Relaxed structures: P-3m1 AgScSe2(10-12) on R-3m LaCuO2(01-12)

2 cells of AgScSe2(10-12) on 3 of LaCuO2(01-12), with [1-210] along [2-1-10]; the film is strained by −1.4% and −3.6% in the plane and +3.1% along its normal. The learned potential PET-MAD placed the film on the substrate, for up to three pairs of terminations. DFT then relaxed up to 6 Å on each side of the interface, with the rest of the substrate held and the rest of the film rigid, and the same atoms of each slab alone.

The interface (20 Ag, 18 Cu, 18 La, 36 O, 20 Sc and 40 Se atoms), relaxed in r2SCAN+rVV10:
152
Lattice="3.8319 0 0 0 18.1618 0 0 0 56" pbc="T T F"
O 0.004 4.649 7.559
O 0.004 10.703 7.559
O 0.004 16.757 7.559
La 1.919 5.849 8.043
La 1.919 11.903 8.043
La 1.919 17.957 8.043
Cu 0.006 2.964 8.134
Cu 0.006 9.018 8.134
Cu 0.006 15.072 8.134
O 0.005 1.242 8.638
O 0.005 7.296 8.638
O 0.005 13.35 8.638
O 1.921 5.856 10.393
O 1.921 11.91 10.393
O 1.921 17.964 10.393
La 0 1.182 11.037
La 0 7.236 11.037
La 0 13.29 11.037
Cu 1.92 4.185 11.062
Cu 1.92 10.239 11.062
Cu 1.92 16.293 11.062
O 1.917 2.508 11.707
O 1.917 8.562 11.707
O 1.917 14.616 11.707
O 0 1.064 13.47
O 0 7.118 13.47
O 0 13.172 13.47
La 1.916 2.416 14.128
Cu 0 5.443 14.128
La 1.916 8.47 14.128
Cu 0 11.497 14.128
La 1.916 14.524 14.128
Cu 0 17.551 14.128
O 0 3.768 14.786
O 0 9.822 14.786
O 0 15.876 14.786
O 1.916 2.276 16.559
O 1.916 8.33 16.559
O 1.916 14.384 16.559
Cu 1.916 0.602 17.217
La 0 3.628 17.217
Cu 1.916 6.655 17.217
La 0 9.682 17.217
Cu 1.916 12.709 17.217
La 0 15.736 17.217
O 1.916 4.981 17.875
O 1.916 11.034 17.875
O 1.916 17.088 17.875
O 3.83 9.495 19.618
O 3.831 3.525 19.661
O 3.829 15.662 19.683
Cu 3.83 13.947 20.228
Cu 3.83 1.875 20.347
La 1.915 4.904 20.32
La 1.914 10.839 20.297
La 1.913 16.991 20.328
Cu 3.831 7.871 20.36
O 3.83 12.248 20.816
O 3.828 0.208 21.016
O 3.831 6.225 21.063
O 1.914 4.762 22.695
O 1.913 10.732 22.691
O 1.91 17.047 22.844
La 3.829 12.241 23.203
Cu 1.914 9.035 23.317
Cu 1.913 15.293 23.267
La 3.826 0.183 23.407
Cu 1.911 3.128 23.399
O 1.913 13.53 23.381
La 3.83 6.095 23.453
O 1.914 7.361 24.051
O 1.908 1.514 24.22
Se 3.825 9.75 25.84
Se 3.82 3.962 25.972
Ag 3.804 15.778 26.053
Sc 1.905 2.043 26.152
Se 3.823 13.216 26.211
Ag 1.921 7.653 26.292
Se 3.819 0.115 26.584
Sc 1.908 11.409 26.669
Ag 0.02 8.819 28.275
Se 1.902 6.358 28.486
Se 1.903 15.433 28.532
Sc 3.819 4.448 28.646
Ag 1.894 18.13 28.719
Sc 3.819 13.649 28.885
Se 1.903 2.633 28.99
Se 1.903 11.66 29.173
Se 3.816 8.683 30.908
Se 3.817 17.766 30.924
Ag 3.819 2.296 31.2
Sc 1.901 6.834 31.198
Ag 3.819 11.377 31.2
Sc 1.901 15.915 31.198
Se 3.818 4.992 31.479
Se 3.818 14.073 31.479
Se 1.9 1.911 33.342
Se 1.9 10.991 33.342
Sc 3.817 0.071 33.626
Ag 1.903 4.613 33.627
Sc 3.817 9.152 33.626
Ag 1.903 13.694 33.627
Se 1.902 7.31 33.906
Se 1.902 16.39 33.906
Se 3.816 4.228 35.77
Se 3.816 13.309 35.77
Sc 1.901 2.388 36.053
Ag 3.819 6.931 36.055
Sc 1.901 11.469 36.053
Ag 3.819 16.011 36.055
Se 3.818 0.546 36.334
Se 3.818 9.627 36.334
Se 1.9 6.545 38.197
Se 1.9 15.626 38.197
Ag 1.903 0.167 38.482
Sc 3.817 4.705 38.48
Ag 1.903 9.248 38.482
Sc 3.817 13.786 38.48
Se 1.902 2.863 38.761
Se 1.902 11.944 38.761
Se 3.816 8.862 40.625
Se 3.816 17.943 40.625
Ag 3.819 2.484 40.91
Sc 1.901 7.023 40.908
Ag 3.819 11.565 40.91
Sc 1.901 16.104 40.908
Se 3.818 5.181 41.188
Se 3.818 14.262 41.188
Se 1.9 2.099 43.052
Se 1.9 11.18 43.052
Sc 3.817 0.259 43.335
Ag 1.903 4.801 43.337
Sc 3.817 9.34 43.335
Ag 1.903 13.882 43.337
Se 1.902 7.498 43.616
Se 1.902 16.579 43.616
Se 3.817 4.461 45.443
Se 3.817 13.542 45.443
Sc 1.901 2.59 45.788
Sc 1.901 11.671 45.788
Se 3.818 0.741 45.994
Ag 3.803 7.137 45.962
Se 3.818 9.822 45.994
Ag 3.803 16.218 45.962
Ag 1.9 0.26 47.977
Sc 3.815 4.837 48.032
Ag 1.9 9.341 47.977
Sc 3.815 13.918 48.032
Se 1.9 6.707 48.192
Se 1.9 15.788 48.192
Se 1.902 2.999 48.469
Se 1.902 12.08 48.469

The strained slab of P-3m1 AgScSe2(10-12) alone (20 Ag, 20 Sc and 40 Se atoms), relaxed in r2SCAN+rVV10:
80
Lattice="3.8319 0 0 0 18.1618 0 0 0 35.84" pbc="T T F"
Se 3.812 4.125 6.73
Se 3.813 13.208 6.729
Se 3.81 0.418 6.98
Se 3.811 9.5 6.986
Sc 1.895 2.288 7.155
Ag 3.807 6.862 7.169
Sc 1.895 11.371 7.156
Ag 3.804 15.942 7.165
Se 1.896 6.383 9.177
Ag 1.829 9.065 9.202
Se 1.898 15.467 9.177
Ag 1.759 18.146 9.206
Sc 3.813 4.533 9.423
Sc 3.813 13.617 9.423
Se 1.898 2.652 9.748
Se 1.896 11.736 9.748
Se 3.805 8.713 11.547
Se 3.803 17.794 11.55
Ag 3.808 2.317 11.852
Sc 1.89 6.856 11.85
Ag 3.808 11.398 11.852
Sc 1.89 15.937 11.85
Se 3.807 5.014 12.131
Se 3.807 14.095 12.131
Se 1.89 1.932 13.995
Se 1.89 11.013 13.995
Sc 3.806 0.092 14.278
Ag 1.892 4.635 14.28
Sc 3.806 9.173 14.278
Ag 1.892 13.716 14.28
Se 1.891 7.331 14.558
Se 1.891 16.412 14.558
Se 3.805 4.249 16.422
Se 3.805 13.33 16.422
Sc 1.89 2.41 16.705
Ag 3.808 6.952 16.707
Sc 1.89 11.49 16.705
Ag 3.808 16.033 16.707
Se 3.807 0.568 16.986
Se 3.807 9.649 16.986
Se 1.89 6.567 18.85
Se 1.89 15.648 18.85
Ag 1.892 0.188 19.135
Sc 3.806 4.727 19.133
Ag 1.892 9.269 19.135
Sc 3.806 13.808 19.133
Se 1.891 2.885 19.413
Se 1.891 11.966 19.413
Se 3.805 8.884 21.277
Se 3.805 17.965 21.277
Ag 3.808 2.506 21.562
Sc 1.89 7.044 21.56
Ag 3.808 11.587 21.562
Sc 1.89 16.125 21.56
Se 3.807 5.202 21.841
Se 3.807 14.283 21.841
Se 1.89 2.12 23.704
Se 1.89 11.201 23.704
Sc 3.806 0.281 23.988
Ag 1.892 4.823 23.99
Sc 3.806 9.361 23.988
Ag 1.892 13.904 23.99
Se 1.891 7.519 24.268
Se 1.891 16.6 24.268
Se 3.807 4.483 26.096
Se 3.807 13.564 26.096
Sc 1.89 2.612 26.441
Sc 1.89 11.693 26.441
Se 3.807 0.763 26.647
Ag 3.792 7.159 26.614
Se 3.807 9.844 26.647
Ag 3.792 16.24 26.614
Ag 1.889 0.281 28.629
Ag 1.889 9.362 28.629
Sc 3.804 4.859 28.684
Sc 3.804 13.94 28.684
Se 1.889 6.729 28.844
Se 1.889 15.809 28.844
Se 1.892 3.021 29.121
Se 1.892 12.102 29.121
